Relaxed crystal structures

NaSbO2 (Pbca), relaxed in r2SCAN:
{"group": "Pbca", "cell": {"a": 4.838, "b": 19.733, "c": 6.156}, "sites": [["Na", "8c", 0.2678, 0.2056, 0.0762], ["Sb", "8c", 0.2434, 0.0953, 0.549], ["O", "8c", 0.1527, 0.608, 0.8608], ["O", "8c", 0.2203, 0.6859, 0.4477]]}
